Relaxed surfaces of RbSbAgNaSe4 (I-4)

Miller indices refer to the conventional cell with roughly a = 7.4 Å, c = 8.7 Å. A slab's termination, or an adsorbate's site, needn't be the most stable one. Unless it was free, the lattice is the bulk crystal's, which may come from another functional.

A (101) slab (6 Ag, 6 Na, 6 Rb, 6 Sb and 24 Se atoms), relaxed in r2SCAN+rVV10 with the first 22 atoms held:
48
Lattice="6.8141 0 0 1.281 12.4543 0 0 0 32.8325" pbc="T T F"
Se 3.267 0.677 12.861
Se 7.315 6.904 12.861
Rb 1.281 3.596 13.594
Rb 5.328 9.824 13.594
Se 4.621 3.995 14.475
Se 1.854 10.222 14.475
Ag 4.688 1.382 15.005
Ag 1.921 7.609 15.005
Se 0.289 1.44 16.135
Se 4.337 7.667 16.135
Sb 5.328 5.395 16.416
Sb 2.562 11.622 16.416
Se 0.994 5.642 16.55
Se 5.041 11.869 16.55
Na 1.921 3.18 17.827
Na 5.969 9.407 17.827
Se 4.548 4.274 18.505
Se 1.781 10.501 18.505
Rb 5.328 0.966 19.238
Rb 2.562 7.193 19.238
Se 1.854 1.364 20.119
Se 5.902 7.592 20.119
Rb 7.921 12.392 8.082
Se 3.184 0.317 8.817
Se 6.742 6.68 9.031
Ag 7.236 4.391 10.004
Ag 4.501 10.471 9.975
Se 3.031 4.082 10.356
Se 3.655 8.141 10.516
Se 7.124 10.366 10.628
Sb 3.911 1.803 10.721
Se 6.429 2.061 10.744
Sb 1.164 8.014 10.723
Na 4.804 5.796 11.88
Na 1.783 12.197 12.367
Ag 6.267 4.86 20.398
Ag 3.265 11.194 20.655
Se 5.75 11.279 21.745
Se 1.628 5.019 21.817
Sb 2.613 2.741 22.107
Sb 6.705 8.976 22.062
Se 2.386 9.163 22.12
Se 5.072 3.184 22.211
Na 6.541 0.69 22.581
Na 4.252 6.205 22.612
Se 1.876 1.607 24.163
Se 5.93 7.982 24.164
Rb 3.999 10.762 24.639

A (001) slab (3 Ag, 3 Na, 3 Rb, 3 Sb and 12 Se atoms), relaxed in r2SCAN+rVV10 with the first 10 atoms held:
24
Lattice="7.427 0 0 0 7.427 0 0 0 28.9255" pbc="T T F"
Ag 3.713 0 12.292
Na 0 3.713 12.292
Se 2.348 2.155 13.072
Se 5.079 5.272 13.072
Rb 0 0 14.463
Sb 3.713 3.713 14.463
Se 5.272 2.348 15.853
Se 2.155 5.079 15.853
Na 3.713 0 16.634
Ag 0 3.713 16.634
Se 1.294 1.612 8.658
Se 6.133 5.815 8.658
Ag 0 3.713 8.899
Sb 0 0 10.067
Rb 3.713 3.713 10.115
Se 5.867 1.349 11.477
Se 1.56 6.078 11.477
Se 1.334 1.578 17.514
Se 6.092 5.849 17.514
Rb 3.713 3.713 18.776
Sb 0 0 18.983
Na 0 3.713 19.716
Se 5.869 1.38 20.278
Se 1.558 6.046 20.278

A (301) slab (5 Ag, 5 Na, 5 Rb, 5 Sb and 20 Se atoms), relaxed in r2SCAN+rVV10 with the first 16 atoms held:
40
Lattice="7.427 0 0 3.7135 13.5445 0 0 0 28.9977" pbc="T T F"
Na 3.713 12.578 12.62
Se 2.155 4.334 12.712
Se 8.986 8.779 12.957
Rb 3.713 1.121 13.215
Se 5.079 7.061 13.288
Ag 7.427 3.209 13.811
Se 6.062 11.4 13.905
Sb 3.713 5.297 14.406
Na 7.427 7.384 15.001
Se 9.582 12.685 15.092
Se 5.272 3.585 15.337
Rb 3.713 9.472 15.596
Se 1.365 1.868 15.669
Ag 7.427 11.56 16.191
Se 2.348 6.206 16.286
Sb 7.427 0.103 16.787
Se 5.378 1.68 8.087
Se 1.157 4.04 8.541
Ag 3.771 0.381 9.585
Sb 7.266 2.279 9.61
Na 3.584 3.403 9.879
Se 5.764 9.648 10.332
Se 1.375 0.459 10.492
Rb 7.38 6.366 10.748
Se 8.888 12.155 10.904
Se 6 3.157 11.609
Ag 3.852 9.06 11.883
Sb 7.405 10.505 11.981
Na 4.019 1.327 16.705
Se 6.014 7.429 17.672
Se 5.294 11.945 17.77
Rb 7.502 4.256 17.977
Se 8.885 10.231 18.06
Ag 3.646 6.866 18.425
Se 6.11 1.075 18.666
Sb 7.618 8.486 19.344
Na 4.028 9.689 19.464
Rb 7.602 12.493 20.245
Se 1.938 6.981 20.317
Se 6.321 9.461 21.182
